Relaxed surfaces of Mg3Y4O9 (R32)

Miller indices refer to the conventional cell with roughly a = 5.5 Å, c = 24.8 Å. A slab's termination, or an adsorbate's site, needn't be the most stable one. Unless it was free, the lattice is the bulk crystal's, which may come from another functional.

A (0001) slab (6 Mg, 18 O and 8 Y atoms), relaxed in r2SCAN with the first 12 atoms held:
32
Lattice="5.5524 0 0 -2.7762 4.8085 0 0 0 31.1328" pbc="T T F"
Y 0 3.206 12.65
Mg 2.776 1.603 13.584
O 0.888 1.735 14.185
O -1.718 3.172 14.185
O 0.83 4.71 14.185
Y 0 0 15.204
Y 0 3.206 15.929
O 3.835 0.034 16.948
O 0.888 1.471 16.948
O 3.606 3.304 16.948
Mg 2.776 1.603 17.549
Y 0 0 18.483
Y 0 0 7.972
O 0.883 1.642 8.804
O -1.796 3.222 8.804
O 0.913 4.753 8.804
Mg 0 3.206 9.645
Y 2.776 1.603 10.035
Mg 0 0 11.327
O -0.933 1.692 11.347
O 1.778 3.155 11.347
O -0.845 4.77 11.347
O 1.778 0.051 19.785
O 4.62 1.514 19.785
Mg 0 3.206 19.806
O 1.932 3.244 19.785
Y 2.776 1.603 21.098
Mg 0 0 21.488
O 0.883 1.564 22.329
O -1.864 3.262 22.329
O 0.98 4.792 22.329
Y 0 3.206 23.161

A (10-17) slab (12 Mg, 36 O and 16 Y atoms), relaxed in r2SCAN with the first 28 atoms held:
64
Lattice="5.5524 0 0 -2.7762 13.9436 0 0 0 27.0806" pbc="T T F"
O -1.947 10.694 11.418
O 3.664 6.446 11.719
Y 2.776 8.448 11.929
Mg 2.776 12.419 11.945
Y 2.776 0.32 12.145
Mg 0 2.336 12.113
O 1.904 2.336 12.113
Y 2.776 4.352 12.081
Mg 0 6.196 12.28
Y 0 10.168 12.297
O 0.888 12.169 12.507
O 0.83 7.922 12.807
O 4.601 3.663 13.092
O -1.718 13.325 13.36
O -1.718 9.16 13.721
O 1.824 4.879 13.989
O 3.606 0.62 14.273
O 0.888 10.316 14.574
Mg 2.776 2.345 14.8
Y 0 12.317 14.784
Y 0 8.221 14.936
Y 0 4.19 15
O -0.872 6.205 14.968
Mg 2.776 6.205 14.968
Mg 2.776 10.066 15.135
Y 0 0.094 15.152
O 0.888 2.095 15.362
O -1.947 11.791 15.662
O 1.018 2.617 8.646
O 3.34 4.754 8.638
O -0.595 10.627 8.598
O 0.531 6.829 8.654
Y -0.08 4.48 9.137
O 2.082 12.573 9.123
Mg 2.796 2.961 9.181
Mg -0.118 8.68 9.155
Mg 0.179 12.28 9.215
Y 2.94 10.526 9.34
Y 2.478 6.525 9.417
Y 0.127 0.698 9.519
O 3.546 8.389 9.65
O -0.731 13.783 10.018
O 4.379 2.881 10.303
O 1.158 9.467 10.531
O 1.091 5.234 10.874
O 5.001 0.492 11.501
O 2.225 8.049 15.58
O 3.868 3.308 16.207
O 1.158 13.018 16.55
O 1.603 5.66 16.777
O -0.731 8.702 17.063
O 0.77 0.153 17.431
Y 2.903 7.843 17.562
Y -0.298 2.016 17.664
Y 2.94 11.959 17.741
Y 2.696 4.061 17.944
Mg 0.02 5.58 17.899
Mg 0.179 10.205 17.866
Mg -0.118 13.805 17.925
O 2.082 9.912 17.958
O 3.307 1.712 18.427
O 0.564 3.787 18.442
O 3.794 5.924 18.434
O -0.595 11.858 18.483

A (01-12) slab (9 Mg, 27 O and 12 Y atoms), relaxed in r2SCAN with the first 16 atoms held:
48
Lattice="5.5524 0 0 0 8.8779 0 0 0 28.13" pbc="T T F"
Mg 2.776 7.142 12.134
O 4.68 7.142 12.134
O 3.664 3.943 12.756
Mg 0 4.551 12.85
O 0.83 0.8 13.222
Y 2.776 1.786 13.498
O 1.824 6.546 13.672
O 1.059 3.425 14.096
Y 0 7.703 14.07
O 3.835 0.244 14.656
Y 2.776 4.844 14.682
O 4.601 6.001 15.081
Y 0 1.883 15.254
O 3.606 2.869 15.531
Mg 2.776 7.996 15.902
O 0.888 8.603 15.996
Mg 0.338 7.409 7.581
O 2.003 8.222 7.658
O 0.903 5.624 8.281
Mg 2.74 6.563 8.746
O 4.479 7.822 8.834
O 3.765 2.497 8.904
Y 5.528 3.66 8.988
Y 2.816 0.537 9.255
O 3.856 5.118 9.661
O 1.111 1.968 10.026
Y 5.549 6.535 10.299
O 1.959 7.572 10.457
Y 2.799 3.505 10.72
O 0.776 4.517 11.031
Mg 0.019 1.109 11.44
O 3.63 1.373 11.513
Mg 5.501 5.219 16.649
O 1.889 5.01 16.743
O 0.796 2.322 17.239
Mg 2.728 2.891 17.273
O 3.513 7.916 17.665
Y 5.452 0.054 17.948
O 4.516 4.794 18.283
O 3.74 1.748 18.622
Y 2.629 5.853 18.723
O 1.038 7.382 18.906
Y 0.036 2.987 19.215
Y 2.691 0.006 19.617
O 0.82 1.06 19.78
Mg 5.402 6.136 19.83
O 1.191 4.684 19.924
O 3.754 7.064 20.255

A (02-27) slab (18 Mg, 54 O and 24 Y atoms), relaxed in r2SCAN with the first 34 atoms held:
96
Lattice="5.5524 0 0 2.7762 20.0011 0 0 0 27.0748" pbc="T T F"
O 3.835 7.319 11.463
O 6.611 10.544 11.631
O 7.377 13.682 11.917
O 6.382 16.834 12.18
O 0.888 0.001 12.432
Mg 2.776 5.942 12.425
Y 5.552 8.782 12.414
O 1.904 3.257 12.542
Mg 5.552 3.257 12.542
Y 2.776 11.796 12.52
Y 5.552 14.719 12.565
Mg 2.776 0.572 12.659
O 6.441 6.513 12.653
Y 2.776 17.733 12.671
O 3.606 9.681 12.904
O 4.601 12.834 13.168
O 3.835 15.971 13.454
O 6.611 19.196 13.621
O 4.601 2.332 13.907
O 3.606 5.485 14.171
O 6.441 8.653 14.422
Mg 2.776 14.594 14.416
Y 5.552 17.434 14.404
Y 5.552 0.447 14.51
O 1.904 11.909 14.533
Mg 5.552 11.909 14.533
Y 2.776 3.37 14.555
Mg 2.776 9.224 14.649
O 6.441 15.165 14.643
Y 5.552 6.384 14.661
O 3.606 18.333 14.894
O 1.824 1.485 15.158
O 1.059 4.622 15.444
O 3.835 7.847 15.611
O 4.403 12.89 7.593
Mg 3.174 4.926 8.383
O 3.823 19.484 8.364
O 3.802 3.049 8.484
Y 3.147 11.575 8.493
O 4.836 16.381 8.469
O 4.526 6.239 8.572
Mg 4.858 8.142 8.626
O 3.374 9.312 8.563
Y 5.61 14.377 8.564
Y 2.802 0.47 8.694
Y 3.011 17.352 8.684
Mg 5.589 3.36 9.232
O 7.069 12.748 9.299
O 6.754 18.78 9.332
O 7.311 15.726 9.425
O 1.584 4.722 9.511
O 1.137 1.843 9.687
O 6.227 8.196 10.106
Mg 5.766 17.166 10.165
Mg 2.674 14.239 10.292
Y 0.064 0.023 10.394
Y 5.602 6.103 10.528
O 3.839 11.184 10.535
O 4.664 14.031 10.508
Y 2.779 3.033 10.592
Y 2.688 9.142 10.631
O 3.713 17.883 10.678
Mg 5.642 12.149 10.755
O 3.605 1.03 10.869
O 4.704 4.11 11.025
O 4.704 11.056 16.05
O 3.605 14.136 16.206
Mg 5.642 3.017 16.32
Y 2.688 6.024 16.443
O 6.489 17.284 16.397
O 3.839 3.982 16.54
Y 5.602 9.063 16.547
Y 2.779 12.134 16.483
O 4.664 1.136 16.566
Y 5.616 15.143 16.68
Mg 2.674 0.927 16.782
Mg 2.989 18.001 16.91
O 6.227 6.971 16.969
O 6.69 13.323 17.388
O 1.584 10.444 17.564
O 4.535 19.441 17.649
O 3.977 16.387 17.743
O 1.516 2.419 17.775
Mg 5.589 11.806 17.842
Mg 4.858 7.024 18.448
Y 2.802 14.696 18.381
Y 5.787 17.816 18.39
Y 5.61 0.789 18.511
O 3.374 5.854 18.512
O 4.526 8.927 18.502
Y 3.147 3.591 18.582
O 3.802 12.118 18.591
O 7.612 18.786 18.606
Mg 3.174 10.241 18.692
O 6.599 15.684 18.711
O 4.403 2.276 19.481
